Relaxed point defects in Al2SbAs (I-42d)

Each is one defect in a periodic cell, named by the atoms that it adds and removes. Nearby atoms may have rearranged, and its site needn't be the most stable one. Unless it was free, the lattice is the bulk crystal's, which may come from another functional.

One interstitial As atom (Al24As13Sb12, charge -1), loosely relaxed in r2SCAN:
49
Lattice="2.9649 -8.8947 -5.91 2.9649 8.8947 -5.91 8.8947 -2.9649 5.91" pbc="T T T"
Sb 5.909 -2.939 -8.838
Al 4.177 1.503 -7.661
Al 4.425 -4.585 -7.381
Al 7.362 -1.225 -7.407
As 6.261 0.895 -6.763
Sb 8.886 -2.997 -6.033
As 5.899 -5.921 -5.916
Sb 14.798 -2.969 -5.877
As 5.938 5.902 -5.875
Sb 8.952 2.891 -5.798
Sb 2.976 2.994 -5.844
As 6.401 -0.861 -5.015
Al 7.223 -4.4 -4.461
Al 10.444 -1.469 -4.53
Al 4.599 -7.415 -4.417
Al 13.158 -4.454 -4.422
Al 7.259 1.357 -4.372
Al 4.629 4.452 -4.367
Al 4.373 -1.681 -4.177
Sb 2.922 -5.804 -3.096
As 11.724 -2.968 -3.084
As 5.984 -8.931 -3.027
Sb 8.861 -5.909 -2.993
As 5.954 2.923 -2.958
Sb 2.87 0.036 -2.881
Sb 9.01 0.011 -2.862
As 5.872 -3.124 -2.806
Al 10.372 -10.227 -1.479
Al 7.393 -7.569 -1.516
Al 10.313 -4.239 -1.525
Al 7.41 -1.647 -1.515
Al 4.439 1.662 -1.472
Al 7.455 4.243 -1.485
Al 4.422 -4.447 -1.351
Al 1.467 -1.655 -1.408
Al 10.446 1.646 -1.41
Sb 11.79 -5.875 -0.076
As 8.869 -8.894 -0.047
As 8.884 -2.945 0.003
Sb 5.948 0.009 -0.047
As 8.917 2.946 -0.002
Al 10.157 -7.334 1.375
Al 4.355 -1.491 1.441
Al 7.613 -4.447 1.488
Al 10.188 -1.462 1.48
Al 7.554 1.496 1.467
Sb 5.956 -2.985 2.944
As 8.917 -5.919 2.98
As 8.87 0.017 2.957

One interstitial As atom (Al24As13Sb12, charge -3), loosely relaxed in r2SCAN:
49
Lattice="2.9649 -8.8947 -5.91 2.9649 8.8947 -5.91 8.8947 -2.9649 5.91" pbc="T T T"
Sb 5.878 -0.176 -11.671
Sb 6.13 -2.818 -8.653
Al 4.418 -4.642 -7.583
Al 4.734 1.049 -7.603
Al 7.594 -1.196 -7.258
Sb 3.234 2.67 -6.342
As 5.942 -5.928 -5.994
Sb 2.976 -2.998 -5.923
As 5.884 5.943 -5.916
Sb 8.918 -2.897 -5.82
As 6.042 -0.012 -5.834
As 11.8 -0.002 -5.766
Al 4.314 4.409 -4.581
Al 4.665 -7.445 -4.522
Al 13.098 -4.872 -4.452
Al 7.259 -4.475 -4.441
Al 4.59 -1.473 -4.43
Al 7.283 1.532 -4.364
Al 10.557 -1.51 -4.259
As 5.777 3.02 -3.112
Sb 3.082 -5.963 -3.027
Sb 8.99 -5.921 -2.978
As 11.951 -3.145 -3.014
Sb 2.928 0.083 -3.027
As 6.018 -8.819 -2.947
As 5.919 -2.978 -2.943
As 11.814 2.941 -2.859
Sb 8.892 0.025 -2.842
Al 7.137 4.479 -1.704
Al 7.502 -7.519 -1.454
Al 1.482 -1.58 -1.502
Al 4.478 1.653 -1.534
Al 4.436 -4.289 -1.444
Al 10.393 -4.245 -1.425
Al 7.384 -1.638 -1.43
Al 10.25 -10.385 -1.205
Al 10.306 1.649 -1.216
As 8.537 3.195 -0.312
Sb 5.977 -5.896 0.036
Sb 5.963 0.083 0.009
As 8.924 -2.89 0.056
As 10.312 1.379 1.302
Al 4.3 -1.421 1.42
Al 10.251 -1.173 1.412
Al 7.811 1.49 1.467
Al 10.222 -7.397 1.56
Al 7.605 -4.397 1.551
Sb 5.881 -2.898 2.93
As 8.653 -0.232 3.216

One interstitial As atom (Al24As13Sb12, charge +2, atomic moments summing to 0.5 μB), relaxed in r2SCAN:
49
Lattice="2.9649 -8.8947 -5.91 2.9649 8.8947 -5.91 8.8947 -2.9649 5.91" pbc="T T T"
Sb 5.946 -3.024 -8.855
As 8.833 -0.038 -8.867
Al 4.364 -4.565 -7.41
Al 7.369 -1.373 -7.394
Al 4.495 1.314 -7.374
As 5.768 -5.909 -5.902
Sb 8.929 -2.965 -5.874
As 5.962 -0.02 -5.901
Sb 3.026 2.936 -5.895
As 8.878 -5.927 -5.694
Al 4.556 -1.446 -4.467
Al 4.528 -7.432 -4.406
Al 7.069 -4.374 -4.412
Al 13.272 -4.45 -4.407
Al 10.605 -1.486 -4.391
Al 7.309 1.452 -4.447
Al 4.645 4.44 -4.422
Sb 2.943 -5.907 -2.957
As 11.928 -2.971 -2.964
Sb 2.919 0.005 -2.99
Sb 8.958 0.011 -2.962
Sb 8.814 -5.904 -2.9
As 5.851 -2.876 -2.924
As 5.999 2.955 -2.944
Al 10.364 -10.234 -1.47
Al 7.324 -7.664 -1.461
Al 4.418 -4.278 -1.476
Al 10.403 -4.201 -1.5
Al 1.481 -1.64 -1.482
Al 7.442 -1.595 -1.529
Al 10.503 1.608 -1.502
Al 4.331 1.67 -1.523
Al 7.565 4.279 -1.5
As 8.887 -8.904 -0.022
Sb 5.941 -5.906 -0.03
Sb 11.797 -5.904 -0.029
As 2.957 -2.956 -0.005
As 8.871 -2.934 -0.039
Sb 5.888 -0.007 0.004
As 9.068 2.937 -0.002
Al 7.593 -4.444 1.447
Al 10.21 -1.467 1.439
Al 10.203 -7.407 1.46
Al 4.239 -1.498 1.504
Al 7.695 1.444 1.457
As 8.918 -5.907 2.922
Sb 5.965 -2.94 2.906
As 8.886 -0.036 2.966
Sb 8.893 -2.972 5.886

One interstitial Sb atom (Al24As12Sb13, charge +1), loosely relaxed in r2SCAN:
49
Lattice="2.9649 -8.8947 -5.91 2.9649 8.8947 -5.91 8.8947 -2.9649 5.91" pbc="T T T"
Sb 5.935 -2.897 -8.92
As 8.784 0.079 -8.844
Sb 5.831 3.12 -8.718
Al 4.436 -4.535 -7.436
Al 7.358 -1.278 -7.358
Al 4.383 1.329 -7.349
As 11.755 0.002 -5.951
As 5.893 -5.822 -5.916
Sb 8.878 -2.92 -5.934
As 5.857 0.008 -5.866
Sb 8.94 2.878 -5.848
As 6.179 5.634 -5.789
Sb 14.319 -2.393 -5.563
Al 7.274 -4.396 -4.455
Al 13.087 -4.43 -4.406
Al 4.591 -1.577 -4.441
Al 10.481 -1.468 -4.418
Al 7.206 1.481 -4.393
Al 4.582 4.387 -4.385
Al 4.542 -7.157 -4.313
As 11.739 2.866 -3.06
Sb 8.861 -5.917 -2.97
Sb 2.958 0.053 -3.045
As 5.94 -2.976 -2.948
As 11.778 -2.95 -2.911
Sb 8.845 -0.005 -2.932
As 5.913 2.966 -2.903
Al 1.807 -2.483 -1.758
Al 10.232 -10.071 -1.623
Al 7.374 -7.551 -1.489
Al 10.305 -4.277 -1.46
Al 7.365 -1.62 -1.46
Al 10.322 1.616 -1.457
Al 7.39 4.336 -1.479
Al 4.625 -4.394 -1.443
Al 4.413 1.668 -1.437
Sb 1.94 -0.382 -0.382
Sb 11.806 -5.936 -0.026
As 8.825 -2.959 0.001
Sb 5.887 0.01 0.014
Sb 11.807 -0.001 0.033
As 8.87 3.001 -0.03
Al 10.15 -7.453 1.398
Al 7.537 1.532 1.44
Al 7.513 -4.401 1.482
Al 10.108 -1.457 1.456
Al 4.192 -1.406 1.48
Sb 5.867 -2.928 2.929
As 8.867 0.067 2.92

One interstitial Sb atom (Al24As12Sb13, charge +3), relaxed in r2SCAN:
49
Lattice="2.9649 -8.8947 -5.91 2.9649 8.8947 -5.91 8.8947 -2.9649 5.91" pbc="T T T"
Sb 5.952 -2.961 -8.887
As 8.887 0.009 -8.856
Al 4.615 1.488 -7.558
Al 4.528 -4.599 -7.415
Al 7.433 -1.356 -7.416
Sb 2.984 -8.861 -5.921
As 5.959 -5.931 -5.94
Sb 2.971 -3.029 -5.898
Sb 8.917 -2.955 -5.913
As 5.954 -0.015 -5.879
Sb 8.915 2.958 -5.885
Sb 2.992 3.072 -5.909
Sb 3.005 0.014 -5.811
Al 4.664 -7.423 -4.467
Al 7.278 -4.451 -4.478
Al 13.235 -4.468 -4.472
Al 10.532 -1.457 -4.446
Al 7.279 1.516 -4.393
Al 4.683 4.485 -4.392
Al 4.734 -1.627 -4.269
Sb 3.099 -5.81 -3.062
Sb 8.812 -6.022 -3.027
As 11.919 -2.947 -2.997
Sb 8.902 -0.009 -2.968
As 5.975 2.995 -2.952
As 6.047 -3.054 -2.854
As 11.843 2.951 -2.932
Sb 2.942 0.022 -2.83
Al 10.273 -4.398 -1.651
Al 10.352 -10.212 -1.451
Al 7.461 -1.597 -1.46
Al 4.54 1.707 -1.463
Al 10.304 1.668 -1.508
Al 7.447 4.326 -1.482
Al 7.381 -7.597 -1.445
Al 4.483 -4.285 -1.406
Al 1.423 -1.709 -1.421
As 8.892 -8.884 0.008
As 8.915 -2.956 0.044
As 2.989 -2.948 0.004
Sb 5.929 -0.017 -0.006
As 8.892 2.985 -0.001
Al 7.56 1.502 1.431
Al 10.159 -7.412 1.503
Al 7.562 -4.46 1.526
Al 4.289 -1.464 1.498
Al 10.11 -1.312 1.608
Sb 5.946 -2.931 2.946
As 8.814 0.113 3.039

One interstitial Sb atom (Al24As12Sb13, charge -1), loosely relaxed in r2SCAN:
49
Lattice="2.9649 -8.8947 -5.91 2.9649 8.8947 -5.91 8.8947 -2.9649 5.91" pbc="T T T"
Sb 5.925 -2.978 -8.906
As 8.807 -0.04 -8.904
Al 4.391 -4.548 -7.445
Al 7.378 -1.362 -7.4
Al 4.501 1.371 -7.436
As 5.79 -5.902 -5.989
Sb 2.989 -2.911 -5.96
Sb 8.912 -2.994 -5.947
As 5.921 0.012 -5.941
Sb 8.808 2.928 -5.895
Sb 3.008 2.98 -5.933
Al 10.562 -1.428 -4.554
Al 4.551 -7.412 -4.471
Al 13.226 -4.455 -4.494
Al 7.169 -4.439 -4.531
Al 4.508 -1.365 -4.457
Al 7.199 1.467 -4.382
Al 4.641 4.447 -4.438
Sb 8.489 -6.909 -4.171
As 5.789 -2.929 -3.127
As 11.953 -2.877 -3.075
Sb 2.958 -5.878 -3.019
Sb 8.914 -0.066 -3.007
Sb 3.01 0.088 -2.87
As 5.897 2.938 -2.903
Sb 8.369 -4.976 -2.146
Al 7.599 -2.032 -1.715
Al 10.345 -10.204 -1.561
Al 7.385 -7.511 -1.645
Al 10.451 1.61 -1.582
Al 4.438 -4.259 -1.518
Al 1.49 -1.628 -1.527
Al 7.428 4.277 -1.52
Al 10.616 -4.05 -1.399
Al 4.54 1.647 -1.265
Sb 6.117 -0.333 -0.292
As 8.885 -8.82 -0.143
As 9.002 2.959 -0.131
As 2.958 -2.952 -0.03
As 9.045 -2.865 0.142
Al 7.85 1.198 1.108
Al 10.226 -7.379 1.368
Al 7.585 -4.442 1.407
Al 4.328 -1.438 1.406
Al 10.314 -1.38 1.603
As 8.929 -5.925 2.868
Sb 5.92 -2.969 2.893
As 8.894 0.036 2.948
Sb 8.869 -2.95 5.826

One interstitial Sb atom (Al24As12Sb13, charge -3), loosely relaxed in r2SCAN:
49
Lattice="2.9649 -8.8947 -5.91 2.9649 8.8947 -5.91 8.8947 -2.9649 5.91" pbc="T T T"
Sb 5.883 -0.148 -11.687
Sb 6.178 -2.727 -8.59
Al 4.439 -4.616 -7.556
Al 4.81 0.962 -7.644
Al 7.626 -1.136 -7.197
Sb 3.29 2.601 -6.434
As 5.949 -5.916 -5.993
Sb 2.976 -2.997 -5.92
As 5.871 5.94 -5.917
Sb 8.929 -2.892 -5.802
As 6.047 -0.001 -5.785
As 11.786 0.003 -5.755
Al 4.326 4.404 -4.598
Al 4.68 -7.437 -4.527
Al 13.108 -4.784 -4.434
Al 7.255 -4.458 -4.437
Al 4.593 -1.482 -4.423
Al 7.256 1.56 -4.341
Al 10.554 -1.503 -4.245
As 5.756 3.039 -3.097
Sb 3.088 -5.978 -3.038
Sb 8.964 -5.909 -2.966
As 11.94 -3.134 -3.007
Sb 2.933 0.058 -3.015
As 6.025 -8.801 -2.937
As 5.909 -2.982 -2.935
Sb 8.864 0.02 -2.859
As 11.83 2.956 -2.898
Al 7.125 4.472 -1.678
Al 1.47 -1.585 -1.494
Al 4.462 1.66 -1.539
Al 7.495 -7.512 -1.439
Al 4.42 -4.297 -1.444
Al 10.398 -4.256 -1.432
Al 7.368 -1.633 -1.43
Al 10.325 1.655 -1.342
Al 10.232 -10.365 -1.207
As 8.539 3.179 -0.303
Sb 5.955 -5.898 0.043
As 8.894 -2.927 0.026
Sb 5.925 0.065 0.003
Sb 10.442 1.365 1.311
Al 4.276 -1.431 1.441
Al 10.263 -1.308 1.372
Al 7.578 -4.398 1.544
Al 7.715 1.492 1.476
Al 10.229 -7.409 1.553
Sb 5.868 -2.904 2.942
As 8.646 -0.234 3.207

One interstitial Sb atom (Al24As12Sb13, charge +2, atomic moments summing to 0.4 μB), loosely relaxed in r2SCAN:
49
Lattice="2.9649 -8.8947 -5.91 2.9649 8.8947 -5.91 8.8947 -2.9649 5.91" pbc="T T T"
Sb 5.857 -2.917 -8.803
As 8.808 0.043 -8.821
Sb 5.779 3.075 -8.786
Al 4.392 -4.585 -7.349
Al 7.365 -1.295 -7.342
Al 4.364 1.334 -7.335
As 5.869 -5.911 -5.889
Sb 8.84 -2.949 -5.897
As 5.885 0.04 -5.895
As 11.703 -0.029 -5.949
Sb 8.811 2.999 -5.897
As 5.977 5.874 -5.776
Sb 14.476 -2.676 -5.638
Al 4.64 -1.55 -4.483
Al 7.249 -4.452 -4.425
Al 10.435 -1.475 -4.394
Al 7.195 1.519 -4.404
Al 4.531 -7.253 -4.282
Al 13.041 -4.483 -4.328
Al 4.469 4.451 -4.347
Sb 3.026 0.12 -3.122
As 5.948 -2.948 -2.96
As 11.764 2.949 -3.01
Sb 8.853 -5.923 -2.923
As 11.766 -2.933 -2.903
Sb 8.85 0.061 -2.936
As 5.909 3.03 -2.938
Sb 8.876 5.916 -2.912
Al 2.259 -2.594 -2.487
Al 10.254 -10.124 -1.531
Al 7.322 -7.517 -1.459
Al 4.454 -4.238 -1.514
Al 7.391 -1.594 -1.476
Al 10.306 -4.265 -1.442
Al 4.479 1.714 -1.436
Al 10.338 1.666 -1.436
Al 7.372 4.325 -1.431
Sb 2.206 -0.484 -0.416
Sb 11.77 -5.933 0.036
As 8.819 -2.946 0.002
Sb 5.921 0.016 0.016
Sb 11.789 0.014 0.039
As 8.844 2.982 0.017
Al 10.034 -7.465 1.401
Al 7.507 -4.414 1.459
Al 10.069 -1.427 1.456
Al 7.529 1.518 1.501
Al 4.327 -1.411 1.589
As 8.844 0.039 2.984

One interstitial Sb atom (Al24As12Sb13, charge -2, atomic moments summing to 0.2 μB), loosely relaxed in r2SCAN:
49
Lattice="2.9649 -8.8947 -5.91 2.9649 8.8947 -5.91 8.8947 -2.9649 5.91" pbc="T T T"
Sb 5.914 -2.982 -8.916
As 8.807 -0.043 -8.914
Al 4.37 -4.555 -7.454
Al 7.375 -1.366 -7.407
Al 4.504 1.371 -7.423
As 5.765 -5.898 -6.016
Sb 8.889 -2.998 -5.936
As 5.923 0.001 -5.941
Sb 8.828 2.919 -5.913
Sb 3.003 2.979 -5.933
Al 10.562 -1.439 -4.555
Al 4.559 -7.4 -4.476
Al 7.132 -4.44 -4.516
Al 13.219 -4.447 -4.5
Al 4.493 -1.369 -4.465
Al 7.215 1.468 -4.395
Al 4.645 4.439 -4.444
Sb 8.47 -6.853 -4.207
As 5.756 -2.933 -3.124
As 11.962 -2.868 -3.076
Sb 2.96 -5.88 -3.015
Sb 8.905 -0.084 -2.998
Sb 3.026 0.106 -2.859
As 5.904 2.938 -2.918
Sb 8.434 -4.919 -2.137
Al 7.412 -7.491 -1.683
Al 7.62 -2.11 -1.733
Al 10.439 1.604 -1.586
Al 10.342 -10.214 -1.54
Al 4.44 -4.266 -1.512
Al 1.499 -1.616 -1.535
Al 7.418 4.281 -1.511
Al 10.661 -3.981 -1.331
Al 4.575 1.661 -1.228
Sb 6.128 -0.384 -0.302
As 8.875 -8.826 -0.143
Sb 11.881 -5.886 -0.052
As 8.991 2.953 -0.13
As 2.951 -2.954 -0.036
As 9.047 -2.852 0.175
Al 7.829 1.173 1.087
Al 10.226 -7.392 1.37
Al 7.585 -4.435 1.405
Al 4.328 -1.449 1.401
Al 10.314 -1.364 1.619
As 8.928 -5.925 2.869
Sb 5.914 -2.974 2.904
As 8.865 0.039 2.951
Sb 8.88 -2.956 5.831
